Relaxed structures: GaAs0.6875Sb0.3125/Al0.25Ga0.75As0.625Sb0.375 on GaAs(001)

Each layer is strained to the substrate's lattice, and an alloy is one quasirandom cell.

A superlattice of the two layers (Al7As33Ga41Sb15), relaxed in r2SCAN:
96
Lattice="7.9917 0 0 0 7.9917 0 0 0 35.7371" pbc="T T T"
Ga 0.086 7.977 0.739
Ga 3.906 7.979 0.732
Ga 0.032 4.013 0.823
Ga 3.97 4.01 0.815
As 5.992 4.009 2.243
As 2.001 7.98 2.229
As 2.004 4.011 2.277
Sb 5.989 7.976 2.252
Ga 1.999 1.979 3.657
Ga 2.009 6.016 3.693
Ga 5.993 2.084 3.75
Ga 5.985 5.903 3.787
As 0.03 1.995 5.121
As 3.966 1.996 5.125
As 0.031 5.998 5.141
As 3.967 5.995 5.185
Ga 0.091 3.991 6.518
Ga 0.006 0.006 6.58
Ga 3.994 0.029 6.612
Ga 3.898 3.967 6.554
As 1.983 0.02 8.041
As 6.014 0.038 8.039
As 1.977 3.966 8.027
Sb 6.008 3.979 8.057
Ga 1.996 5.97 9.405
Ga 1.93 2.012 9.506
Ga 5.991 6.107 9.517
Ga 6.095 1.908 9.62
As 0.051 2.007 11.089
Sb 3.976 1.998 11.104
Sb 0.035 5.994 11.079
Sb 3.958 5.984 11.091
Ga 0.118 0.094 12.586
Ga 7.984 3.915 12.653
Ga 3.858 7.986 12.692
Ga 4.015 3.991 12.756
Sb 6.011 0.014 14.105
As 1.976 3.975 14.117
As 1.959 0.018 14.17
As 6.024 3.971 14.172
Ga 1.966 5.972 15.548
Ga 1.992 2.015 15.587
Ga 6.023 5.932 15.644
Ga 5.994 2.051 15.685
As 3.962 5.991 16.993
As 0.031 1.994 17.063
As 3.959 2 17.051
As 0.032 5.989 17.051
Ga 3.968 4.013 18.43
Ga 0.023 3.996 18.452
Ga 0.077 7.982 18.505
Al 3.903 7.972 18.462
Sb 5.987 4.01 20.045
As 2.009 7.976 20.013
Sb 5.98 7.975 20.039
Sb 2 4.009 20.084
Ga 2 1.883 21.555
Ga 1.996 6.108 21.601
Al 5.989 1.993 21.676
Al 5.992 5.997 21.724
As 0.036 1.961 23.027
As 3.958 1.953 23.036
As 0.036 6.033 23.091
As 3.957 6.028 23.096
Ga 0.103 3.969 24.431
Ga 3.897 3.963 24.438
Ga 0.008 0.033 24.542
Al 3.982 0.025 24.54
As 1.997 0.039 25.966
As 5.989 0.062 25.953
As 1.996 3.945 25.954
Sb 6 3.964 25.973
Ga 1.994 5.984 27.289
Ga 5.994 6.123 27.395
Ga 1.992 1.989 27.473
Ga 5.998 1.895 27.574
As 0.032 1.933 28.973
As 3.96 1.941 28.96
Sb 0.034 6.026 28.962
Sb 3.957 6.036 28.957
Ga 4.013 3.895 30.399
Ga 7.973 3.887 30.405
Ga 0.121 0.075 30.575
Al 3.865 0.102 30.569
Sb 1.997 3.969 32
As 2.001 0.05 32.142
Sb 5.994 0.033 32.077
Sb 5.993 3.959 32.057
Ga 1.996 1.978 33.643
Ga 1.997 6.039 33.568
Al 5.997 5.991 33.691
Al 5.996 2 33.764
As 0.038 2.016 35.12
As 3.958 2.013 35.113
As 0.04 5.98 35.063
As 3.959 5.981 35.058
